Relaxed surfaces of SrTeI2K2 (Ibam)

Miller indices refer to the conventional cell with roughly a = 13.8 Å, b = 20.9 Å, c = 6.8 Å. A slab's termination, or an adsorbate's site, needn't be the most stable one. Unless it was free, the lattice is the bulk crystal's, which may come from another functional.

A (010) slab (8 I, 8 K, 4 Sr and 4 Te atoms), relaxed in r2SCAN+rVV10 with the first 8 atoms held:
24
Lattice="6.824 0 0 0 13.7931 0 0 0 22.6644" pbc="T T F"
Sr 3.412 1.611 11.161
Te 0 1.682 11.218
Te 3.412 12.112 11.218
Sr 0 12.183 11.161
K 0 5.12 11.326
I 3.412 5.091 11.319
I 0 8.702 11.319
K 3.412 8.673 11.326
I 0 5.057 7.756
K 3.412 5.1 7.776
K 0 8.693 7.776
I 3.412 8.737 7.756
Te 3.412 1.658 7.852
Te 0 12.135 7.852
Sr 0 1.604 8.011
Sr 3.412 12.189 8.011
K 0 1.743 14.613
I 3.412 1.732 14.599
K 3.412 12.05 14.613
I 0 12.061 14.599
K 3.412 5.179 14.797
K 0 8.615 14.797
I 0 5.183 14.902
I 3.412 8.61 14.902

A (100) slab (16 I, 16 K, 8 Sr and 8 Te atoms), relaxed in r2SCAN+rVV10:
48
Lattice="6.824 0 0 0 20.7448 0 0 0 26.0669" pbc="T T F"
I 3.412 5.35 7.718
I 0 15.395 7.718
I 0 1.754 7.812
K 0 5.311 7.763
K 3.412 15.434 7.763
I 3.412 18.99 7.812
K 3.412 1.78 7.891
Te 0 8.725 7.896
Te 3.412 12.02 7.896
K 0 18.965 7.891
Sr 3.412 8.777 8.094
Sr 0 11.968 8.094
Sr 0 8.751 11.196
Sr 3.412 11.994 11.196
K 0 1.778 11.332
I 0 5.33 11.288
K 3.412 5.286 11.269
Te 3.412 8.711 11.319
Te 0 12.034 11.319
I 3.412 15.415 11.288
K 0 15.458 11.269
K 3.412 18.966 11.332
I 3.412 1.776 11.405
I 0 18.969 11.405
Te 0 1.662 14.748
I 0 8.596 14.662
K 3.412 8.594 14.735
I 3.412 12.148 14.662
K 0 12.151 14.735
Te 3.412 19.083 14.748
I 3.412 5.042 14.779
K 0 5.086 14.798
I 0 15.702 14.779
K 3.412 15.659 14.798
Sr 3.412 1.622 14.871
Sr 0 19.123 14.871
Sr 0 1.596 17.973
Sr 3.412 19.149 17.973
Te 3.412 1.647 18.17
K 0 8.593 18.176
K 3.412 12.152 18.176
Te 0 19.098 18.17
I 0 5.022 18.349
K 3.412 5.061 18.304
I 3.412 8.618 18.255
I 0 12.127 18.255
K 0 15.683 18.304
I 3.412 15.723 18.349

A (010) slab (8 I, 8 K, 4 Sr and 4 Te atoms), relaxed in r2SCAN+rVV10:
24
Lattice="6.824 0 0 0 13.7931 0 0 0 25.7301" pbc="T T F"
K 3.412 1.598 7.831
I 0 1.84 7.815
I 3.412 11.953 7.815
K 0 12.196 7.831
I 0 5.099 11.038
I 3.412 8.694 11.038
Sr 0 1.637 11.227
Te 3.412 1.684 11.208
K 3.412 5.142 11.213
K 0 8.651 11.213
Te 0 12.109 11.208
Sr 3.412 12.156 11.227
Sr 3.412 1.637 14.503
Te 0 1.684 14.522
K 0 5.142 14.517
K 3.412 8.651 14.517
Te 3.412 12.109 14.522
Sr 0 12.156 14.503
I 3.412 5.099 14.692
I 0 8.694 14.692
K 0 1.598 17.899
I 3.412 1.84 17.915
I 0 11.953 17.915
K 3.412 12.196 17.899

A (110) slab (8 I, 8 K, 4 Sr and 4 Te atoms), relaxed in r2SCAN+rVV10:
24
Lattice="6.824 0 0 3.412 12.4559 0 0 0 26.0509" pbc="T T F"
I 6.824 11.049 7.828
K 3.412 11.146 7.92
I 6.824 6.49 8.669
K 3.412 6.419 8.811
K 3.412 1.407 9.863
I 6.824 1.495 9.873
Te 3.412 9.207 10.693
Sr 6.824 9.213 10.723
I 3.412 4.458 11.649
K 6.824 4.515 11.563
Sr 3.412 11.874 12.605
Te 6.824 11.917 12.611
Sr 3.412 7.402 13.446
Te 6.824 7.359 13.44
I 6.824 2.362 14.402
K 3.412 2.305 14.488
Sr 6.824 10.063 15.328
Te 3.412 10.068 15.357
I 3.412 5.325 16.178
K 6.824 5.413 16.188
K 6.824 0.401 17.24
I 3.412 0.33 17.382
K 3.412 8.129 18.131
I 6.824 8.227 18.223

A (310) slab (24 I, 24 K, 12 Sr and 12 Te atoms), relaxed in r2SCAN+rVV10:
72
Lattice="6.824 0 0 3.412 31.8723 0 0 0 30.1188" pbc="T T F"
I 6.824 13.01 7.505
K 3.412 12.994 7.58
Te 3.412 16.192 8.51
Sr 6.824 16.166 8.699
Te 6.824 19.36 9.27
Sr 3.412 19.276 9.46
I 3.412 5.024 9.745
K 6.824 5.148 9.779
I 3.412 22.664 9.861
K 6.824 22.692 9.905
K 3.412 8.435 10.53
I 6.824 8.509 10.503
I 6.824 26.104 10.75
K 3.412 26.054 10.835
K 6.824 11.994 10.904
I 3.412 12 10.957
I 3.412 29.464 11.566
Sr 3.412 15.395 11.71
K 6.824 29.482 11.654
Te 6.824 15.315 11.815
I 3.412 1.052 12.273
K 6.824 0.989 12.399
Sr 6.824 18.539 12.464
Te 3.412 18.555 12.603
Sr 3.412 4.401 13.101
Te 6.824 4.351 13.066
K 3.412 21.898 13.332
I 6.824 21.851 13.325
Te 3.412 7.616 13.809
Sr 6.824 7.562 13.821
K 6.824 25.296 14.173
I 6.824 10.964 14.307
I 3.412 25.28 14.256
K 3.412 10.986 14.381
I 3.412 14.441 15.03
K 3.412 28.748 15.013
K 6.824 14.424 15.106
I 6.824 28.731 15.089
K 3.412 0.314 15.738
I 6.824 0.336 15.812
K 3.412 17.876 15.945
I 6.824 17.892 15.862
Te 3.412 3.684 16.31
Sr 6.824 3.737 16.298
I 3.412 21.321 16.794
K 6.824 21.274 16.787
Sr 3.412 6.898 17.018
Te 6.824 6.948 17.053
Te 6.824 24.617 17.516
K 6.824 10.311 17.72
Sr 3.412 24.632 17.655
I 3.412 10.247 17.846
Te 3.412 27.857 18.304
Sr 6.824 27.777 18.409
K 3.412 13.69 18.465
I 6.824 13.708 18.553
K 3.412 31.178 19.215
I 6.824 31.172 19.162
K 6.824 17.118 19.284
I 3.412 17.068 19.369
I 6.824 2.791 19.615
K 3.412 2.864 19.589
K 3.412 20.48 20.214
K 6.824 6.152 20.34
I 6.824 20.508 20.258
I 3.412 6.276 20.374
Sr 6.824 23.896 20.659
Te 3.412 23.811 20.849
Sr 3.412 27.006 21.42
Te 6.824 26.98 21.609
K 6.824 30.178 22.538
I 3.412 30.161 22.614

A (001) slab (32 I, 32 K, 16 Sr and 16 Te atoms), relaxed in r2SCAN+rVV10:
96
Lattice="13.7931 0 0 0 20.7448 0 0 0 25.796" pbc="T T F"
I 8.767 1.769 7.63
K 1.733 5.048 7.646
I 12.07 4.971 7.593
K 8.63 5.325 7.646
I 5.174 5.402 7.593
I 1.87 8.604 7.63
I 11.923 12.141 7.63
I 8.619 15.343 7.593
K 5.163 15.42 7.646
K 12.06 15.697 7.646
I 1.723 15.774 7.593
I 5.026 18.976 7.63
K 5.091 1.78 7.662
K 11.988 8.592 7.662
K 1.806 12.152 7.662
K 8.702 18.965 7.662
Te 1.653 1.635 7.876
Te 8.549 8.737 7.876
Te 5.244 12.008 7.876
Te 12.14 19.11 7.876
Sr 12.202 1.586 8.071
Sr 5.305 8.786 8.071
Sr 8.488 11.958 8.071
Sr 1.591 19.159 8.071
K 8.654 1.771 11.141
K 12.061 5.109 11.131
K 5.165 5.263 11.131
K 1.758 8.602 11.141
K 12.035 12.143 11.141
K 8.628 15.482 11.131
K 1.732 15.636 11.131
K 5.139 18.974 11.141
Sr 1.634 1.633 11.19
I 5.108 1.76 11.155
I 1.722 5.064 11.157
I 8.618 5.308 11.157
I 12.005 8.612 11.155
Sr 8.53 8.74 11.19
Sr 5.263 12.005 11.19
I 1.788 12.132 11.155
I 5.175 15.437 11.157
I 12.072 15.68 11.157
I 8.685 18.985 11.155
Sr 12.159 19.112 11.19
Te 12.101 1.678 11.288
Te 5.204 8.695 11.288
Te 8.589 12.05 11.288
Te 1.692 19.067 11.288
Te 1.692 1.678 14.508
Te 8.589 8.695 14.508
Te 5.204 12.05 14.508
Te 12.101 19.067 14.508
Sr 12.159 1.633 14.606
I 8.685 1.76 14.641
I 12.072 5.064 14.639
I 5.175 5.308 14.639
I 1.788 8.612 14.641
Sr 5.263 8.74 14.606
Sr 8.53 12.005 14.606
I 12.005 12.132 14.641
I 8.618 15.437 14.639
I 1.722 15.68 14.639
I 5.108 18.985 14.641
Sr 1.634 19.112 14.606
K 5.139 1.771 14.655
K 1.732 5.109 14.665
K 8.628 5.263 14.665
K 12.035 8.602 14.655
K 1.758 12.143 14.655
K 5.165 15.482 14.665
K 12.061 15.636 14.665
K 8.654 18.974 14.655
Sr 1.591 1.586 17.725
Sr 8.488 8.786 17.725
Sr 5.305 11.958 17.725
Sr 12.202 19.159 17.725
Te 12.14 1.635 17.92
Te 5.244 8.737 17.92
Te 8.549 12.008 17.92
Te 1.653 19.11 17.92
K 8.702 1.78 18.134
K 12.06 5.048 18.15
K 5.163 5.325 18.15
K 1.806 8.592 18.134
K 11.988 12.152 18.134
K 8.63 15.42 18.15
K 1.733 15.697 18.15
K 5.091 18.965 18.134
I 5.026 1.769 18.166
I 1.723 4.971 18.203
I 8.619 5.402 18.203
I 11.923 8.604 18.166
I 1.87 12.141 18.166
I 5.174 15.343 18.203
I 12.07 15.774 18.203
I 8.767 18.976 18.166

A (150) slab (24 I, 24 K, 12 Sr and 12 Te atoms), relaxed in r2SCAN+rVV10 with the first 46 atoms held:
72
Lattice="6.824 0 0 3.412 36.009 0 0 0 32.0472" pbc="T T F"
Sr 6.824 30.782 12.029
Te 3.412 30.866 12.063
Te 6.824 16.698 12.847
Sr 3.412 16.647 12.922
Te 6.824 27.645 13.032
Sr 3.412 27.697 12.956
K 6.824 2.552 13.531
I 3.412 2.557 13.575
Te 3.412 13.478 13.816
Sr 6.824 13.562 13.85
I 3.412 24.409 14.111
K 6.824 24.384 14.125
K 6.824 35.245 14.528
I 3.412 35.266 14.568
K 3.412 10.154 14.703
I 6.824 10.183 14.701
K 3.412 20.982 15.149
I 6.824 20.952 15.151
K 3.412 31.899 15.324
I 6.824 31.878 15.284
I 3.412 6.726 15.741
K 6.824 6.752 15.726
Sr 6.824 17.573 16.002
Te 3.412 17.658 16.036
I 3.412 28.578 16.276
K 6.824 28.583 16.321
Te 6.824 3.49 16.82
Sr 3.412 3.438 16.895
Sr 3.412 14.488 16.93
Te 6.824 14.437 17.005
K 3.412 25.353 17.504
I 6.824 25.358 17.548
Te 3.412 0.269 17.789
Sr 6.824 0.354 17.823
I 3.412 11.201 18.084
K 6.824 11.175 18.099
K 6.824 22.037 18.501
I 3.412 22.057 18.541
I 3.412 32.984 18.674
K 6.824 32.954 18.676
I 6.824 7.743 19.124
K 3.412 7.773 19.122
K 3.412 18.69 19.297
I 6.824 18.67 19.257
Te 3.412 4.449 20.009
Sr 6.824 4.365 19.975
I 3.412 32.939 7.767
K 6.824 32.956 7.86
Te 6.824 29.769 8.865
Sr 3.412 29.787 9.03
Te 3.412 26.628 9.823
Sr 6.824 26.723 9.967
K 3.412 23.333 10.744
I 6.824 23.368 10.701
K 3.412 34.086 11.112
I 6.824 34.102 11.178
I 3.412 19.865 11.722
K 6.824 19.949 11.772
K 6.824 15.346 20.271
I 3.412 15.353 20.265
Sr 3.412 1.258 20.937
Te 6.824 1.24 20.985
K 3.412 12.1 21.441
I 6.824 12.144 21.543
K 3.412 34.003 21.93
I 6.824 34.007 22.015
K 6.824 8.836 22.425
I 3.412 8.84 22.535
I 6.824 5.493 23.229
K 3.412 5.433 23.253
K 6.824 2.222 24.217
I 3.412 2.084 24.259

A (130) slab (16 I, 16 K, 8 Sr and 8 Te atoms), relaxed in r2SCAN+rVV10 with the first 30 atoms held:
48
Lattice="6.824 0 0 3.412 23.1441 0 0 0 30.943" pbc="T T F"
K 3.412 14.739 12.369
I 6.824 14.768 12.363
Sr 6.824 22.271 12.375
Te 3.412 22.36 12.395
K 6.824 7.049 12.52
I 3.412 7.062 12.563
Sr 3.412 19.392 13.819
Te 6.824 19.354 13.902
I 3.412 11.54 13.981
K 6.824 11.563 13.962
K 3.412 3.954 14.071
I 6.824 3.981 14.107
I 3.412 0.766 15.394
K 6.824 0.793 15.43
K 6.824 16.328 15.539
I 3.412 16.351 15.52
Te 6.824 8.537 15.599
Sr 3.412 8.5 15.682
I 3.412 20.83 16.938
K 6.824 20.842 16.981
Te 3.412 5.531 17.106
Sr 6.824 5.62 17.126
I 6.824 13.123 17.138
K 3.412 13.152 17.132
I 6.824 2.437 18.544
K 3.412 2.409 18.551
Sr 6.824 9.941 18.557
Te 3.412 10.03 18.576
K 3.412 17.863 18.701
I 6.824 17.875 18.744
I 6.824 0.536 7.801
K 3.412 0.568 7.894
Te 6.824 20.743 9.426
Sr 3.412 20.792 9.587
K 6.824 2.227 10.908
Te 3.412 17.816 10.902
I 3.412 2.254 10.968
Sr 6.824 17.934 11.037
Sr 3.412 7.047 20.039
Te 6.824 7.037 20.089
K 6.824 14.772 20.195
I 3.412 14.812 20.307
K 6.824 4.001 21.576
K 3.412 11.569 21.596
I 6.824 11.62 21.565
I 3.412 4.022 21.66
K 6.824 8.566 23.101
I 3.412 8.442 23.164

A (100) slab (16 I, 16 K, 8 Sr and 8 Te atoms), relaxed in r2SCAN+rVV10:
48
Lattice="6.824 0 0 0 20.7448 0 0 0 32.6971" pbc="T T F"
K 0 1.574 7.704
I 3.412 1.857 7.686
I 0 18.888 7.686
K 3.412 19.17 7.704
I 3.412 5.075 11.011
I 0 15.67 11.011
Te 0 1.649 11.082
Sr 3.412 1.67 11.107
K 0 5.019 11.139
K 3.412 15.726 11.139
Sr 0 19.074 11.107
Te 3.412 19.096 11.082
Sr 0 1.598 14.372
Te 3.412 1.68 14.397
Te 0 19.065 14.397
Sr 3.412 19.147 14.372
K 3.412 5.126 14.516
K 0 15.619 14.516
I 0 5.075 14.604
I 3.412 15.67 14.604
K 0 8.619 14.924
I 3.412 8.625 14.893
I 0 12.12 14.893
K 3.412 12.126 14.924
I 0 1.747 17.804
K 3.412 1.754 17.773
K 0 18.991 17.773
I 3.412 18.997 17.804
I 3.412 5.298 18.094
I 0 15.447 18.094
K 0 5.247 18.181
K 3.412 15.498 18.181
Te 0 8.692 18.3
Sr 3.412 8.775 18.325
Sr 0 11.97 18.325
Te 3.412 12.052 18.3
K 3.412 5.354 21.558
Sr 0 8.702 21.59
Te 3.412 8.724 21.615
Te 0 12.021 21.615
Sr 3.412 12.043 21.59
K 0 15.391 21.558
I 0 5.297 21.686
I 3.412 15.448 21.686
I 0 8.515 25.011
K 3.412 8.798 24.994
K 0 11.947 24.994
I 3.412 12.229 25.011

A (310) slab (24 I, 24 K, 12 Sr and 12 Te atoms), relaxed in r2SCAN+rVV10:
72
Lattice="6.824 0 0 3.412 31.8723 0 0 0 28.5416" pbc="T T F"
Te 3.412 16.176 7.624
I 6.824 1.77 7.846
Sr 6.824 16.343 7.881
K 3.412 1.867 8.001
Te 6.824 19.442 8.497
Sr 3.412 19.267 8.64
K 6.824 5.077 8.937
I 3.412 5.14 8.975
I 3.412 22.668 9.064
K 6.824 22.75 9.134
K 3.412 8.547 9.745
I 6.824 8.497 9.752
I 6.824 26.112 9.999
K 3.412 26.06 10.06
I 3.412 12.008 10.287
K 6.824 11.913 10.396
Sr 3.412 15.366 10.805
I 3.412 29.44 10.837
Te 6.824 15.315 10.922
K 6.824 29.443 10.962
K 6.824 1.065 11.296
I 3.412 1.074 11.389
Sr 6.824 18.54 11.677
Te 3.412 18.533 11.778
Sr 3.412 4.445 12.336
Te 6.824 4.38 12.27
I 6.824 21.847 12.546
K 3.412 21.879 12.526
Te 3.412 7.647 13.028
Sr 6.824 7.571 13.061
K 6.824 25.285 13.417
I 3.412 25.266 13.486
I 6.824 10.942 13.748
K 3.412 11.001 13.665
I 3.412 14.48 14.178
K 6.824 14.444 14.266
K 3.412 28.728 14.276
I 6.824 28.691 14.363
I 6.824 0.357 14.793
K 3.412 0.299 14.877
K 3.412 17.886 15.124
I 6.824 17.906 15.056
Te 3.412 3.652 15.513
Sr 6.824 3.728 15.481
I 3.412 21.325 15.995
K 6.824 21.292 16.015
Sr 3.412 6.854 16.205
Te 6.824 6.92 16.272
Te 6.824 24.639 16.764
Sr 3.412 24.632 16.865
I 3.412 10.226 17.153
K 6.824 10.234 17.246
K 3.412 13.729 17.579
Te 3.412 27.857 17.619
I 6.824 13.732 17.705
Sr 6.824 27.806 17.737
K 3.412 31.259 18.145
I 6.824 31.164 18.255
I 3.412 17.059 18.542
K 6.824 17.112 18.482
K 3.412 2.753 18.796
I 6.824 2.803 18.79
K 3.412 20.422 19.407
I 6.824 20.504 19.477
I 3.412 6.159 19.567
K 6.824 6.222 19.605
Sr 6.824 23.905 19.902
Te 3.412 23.73 20.045
K 3.412 9.433 20.541
I 6.824 9.53 20.696
Sr 3.412 26.828 20.66
Te 6.824 26.996 20.918

A (150) slab (24 I, 24 K, 12 Sr and 12 Te atoms), relaxed in r2SCAN+rVV10 with the first 28 atoms held:
72
Lattice="6.824 0 0 3.412 36.009 0 0 0 27.6643" pbc="T T F"
Sr 3.412 16.647 11.828
Te 6.824 16.698 11.753
Te 6.824 27.645 11.938
Sr 3.412 27.697 11.863
K 6.824 2.552 12.437
I 3.412 2.557 12.482
Te 3.412 13.478 12.722
Sr 6.824 13.562 12.756
I 3.412 24.409 13.017
K 6.824 24.384 13.032
K 6.824 35.245 13.434
I 3.412 35.266 13.474
K 3.412 10.154 13.609
I 6.824 10.183 13.607
K 3.412 20.982 14.055
I 6.824 20.952 14.057
K 3.412 31.899 14.23
I 6.824 31.878 14.19
I 3.412 6.726 14.647
K 6.824 6.752 14.633
Sr 6.824 17.573 14.908
Te 3.412 17.658 14.943
I 3.412 28.578 15.183
K 6.824 28.583 15.227
Te 6.824 3.49 15.726
Sr 3.412 3.438 15.802
Sr 3.412 14.488 15.836
Te 6.824 14.437 15.911
Te 6.824 29.755 7.7
Sr 3.412 29.599 7.956
K 6.824 15.728 8.518
I 3.412 15.861 8.495
Te 3.412 26.538 8.76
Sr 6.824 26.711 8.872
I 6.824 1.47 9.082
K 3.412 1.342 9.175
I 6.824 12.448 9.504
K 3.412 12.509 9.469
I 6.824 23.363 9.597
K 3.412 23.272 9.678
I 6.824 34.073 10.128
K 3.412 34.197 10.145
I 3.412 9.104 10.19
K 6.824 9.098 10.292
I 3.412 19.917 10.688
K 6.824 19.993 10.736
Sr 6.824 30.752 10.835
Te 3.412 30.846 10.92
I 6.824 5.813 11.235
K 3.412 5.865 11.308
K 3.412 25.27 16.356
I 6.824 25.322 16.429
Te 3.412 0.289 16.745
Sr 6.824 0.383 16.829
K 6.824 11.143 16.929
I 3.412 11.218 16.976
K 6.824 22.037 17.373
I 3.412 22.031 17.474
K 6.824 32.947 17.52
I 3.412 33.071 17.537
K 3.412 7.863 17.987
I 6.824 7.772 18.068
K 3.412 18.627 18.195
I 6.824 18.688 18.161
K 3.412 29.793 18.49
I 6.824 29.666 18.583
Sr 6.824 4.424 18.793
Te 3.412 4.597 18.904
K 6.824 15.407 19.147
I 3.412 15.274 19.169
Sr 3.412 1.536 19.709
Te 6.824 1.38 19.964

A (130) slab (16 I, 16 K, 8 Sr and 8 Te atoms), relaxed in r2SCAN+rVV10 with the first 18 atoms held:
48
Lattice="6.824 0 0 3.412 23.1441 0 0 0 27.8636" pbc="T T F"
K 3.412 14.739 12.369
I 6.824 14.768 12.363
Sr 6.824 22.271 12.375
Te 3.412 22.36 12.395
K 6.824 7.049 12.52
I 3.412 7.062 12.563
Sr 3.412 19.392 13.819
Te 6.824 19.354 13.902
I 3.412 11.54 13.981
K 6.824 11.563 13.962
K 3.412 3.954 14.071
I 6.824 3.981 14.107
I 3.412 0.766 15.394
K 6.824 0.793 15.43
K 6.824 16.328 15.539
I 3.412 16.351 15.52
Te 6.824 8.537 15.599
Sr 3.412 8.5 15.682
I 6.824 0.551 7.748
K 3.412 0.582 7.817
K 3.412 16.251 7.92
I 6.824 16.32 7.911
I 3.412 13.084 9.203
K 6.824 13.162 9.271
I 6.824 5.445 9.378
Te 6.824 20.822 9.418
K 3.412 5.41 9.528
Sr 3.412 20.883 9.581
I 6.824 10.063 10.77
I 3.412 2.267 10.945
K 6.824 2.307 10.867
K 3.412 10.111 10.854
Te 3.412 17.875 10.898
Sr 6.824 17.934 10.901
I 3.412 20.803 16.937
K 6.824 20.724 16.985
Te 3.412 5.565 17.142
K 3.412 13.173 17.059
Sr 6.824 5.634 17.225
I 6.824 13.131 17.158
K 3.412 2.455 18.45
I 6.824 2.489 18.484
Sr 6.824 9.976 18.461
Te 3.412 10.158 18.548
K 3.412 17.861 18.66
I 6.824 17.769 18.779
Sr 3.412 7.288 19.862
Te 6.824 7.178 20.138

A (130) slab (16 I, 16 K, 8 Sr and 8 Te atoms), relaxed in r2SCAN+rVV10:
48
Lattice="6.824 0 0 3.412 23.1441 0 0 0 26.6365" pbc="T T F"
I 6.824 14.679 7.68
K 3.412 14.682 7.763
I 3.412 6.836 7.862
K 6.824 6.768 7.997
Te 3.412 22.266 7.974
Sr 6.824 22.151 8.255
I 3.412 11.645 9.3
K 6.824 11.724 9.38
I 6.824 3.748 9.598
K 3.412 3.862 9.625
Te 6.824 19.303 9.595
Sr 3.412 19.529 9.715
K 6.824 16.174 10.849
Sr 6.824 0.611 10.906
K 3.412 8.566 10.902
I 3.412 16.307 10.878
Te 3.412 0.696 10.974
I 6.824 8.614 10.992
K 3.412 13.096 12.498
Sr 6.824 20.888 12.481
K 6.824 5.482 12.634
I 6.824 13.096 12.589
Te 3.412 20.917 12.608
I 3.412 5.539 12.7
I 6.824 2.242 13.936
K 3.412 2.299 14.002
Te 3.412 10.007 14.029
I 6.824 17.829 14.047
K 3.412 17.829 14.139
Sr 6.824 10.036 14.155
I 6.824 22.31 15.645
Te 6.824 7.085 15.663
Sr 3.412 7.169 15.731
K 3.412 22.359 15.735
I 3.412 14.618 15.758
K 6.824 14.751 15.787
Sr 3.412 11.396 16.922
K 6.824 3.919 17.012
I 3.412 4.032 17.039
Te 6.824 11.621 17.042
K 6.824 19.201 17.256
I 3.412 19.279 17.337
Sr 6.824 8.774 18.382
K 3.412 1.013 18.64
Te 3.412 8.659 18.662
I 6.824 0.944 18.774
K 3.412 16.242 18.873
I 6.824 16.245 18.956

A (010) slab (16 I, 16 K, 8 Sr and 8 Te atoms), relaxed in r2SCAN+rVV10 with the first 32 atoms held:
48
Lattice="6.824 0 0 0 13.7931 0 0 0 33.0368" pbc="T T F"
Sr 3.412 1.611 11.161
Te 0 1.682 11.218
Te 3.412 12.112 11.218
Sr 0 12.183 11.161
K 0 5.12 11.326
I 3.412 5.091 11.319
I 0 8.702 11.319
K 3.412 8.673 11.326
K 0 1.731 14.638
I 3.412 1.723 14.594
I 0 12.07 14.594
K 3.412 12.062 14.638
K 3.412 5.165 14.84
K 0 8.628 14.84
I 0 5.173 14.884
I 3.412 8.62 14.884
I 0 1.805 18.159
K 3.412 1.776 18.152
K 0 12.017 18.152
I 3.412 11.988 18.159
Te 3.412 5.215 18.26
Sr 0 5.286 18.317
Sr 3.412 8.507 18.317
Te 0 8.578 18.26
Sr 3.412 5.286 21.533
Sr 0 8.507 21.533
Te 0 5.215 21.591
Te 3.412 8.578 21.591
K 0 1.776 21.698
I 3.412 1.805 21.692
I 0 11.988 21.692
K 3.412 12.017 21.698
I 0 5.057 7.756
K 3.412 5.1 7.776
K 0 8.693 7.776
I 3.412 8.737 7.756
Te 3.412 1.658 7.852
Te 0 12.135 7.852
Sr 0 1.604 8.011
Sr 3.412 12.189 8.011
K 0 5.153 24.985
I 3.412 5.165 24.971
I 0 8.628 24.971
K 3.412 8.64 24.985
K 3.412 1.718 25.169
K 0 12.075 25.169
I 0 1.713 25.275
I 3.412 12.08 25.275
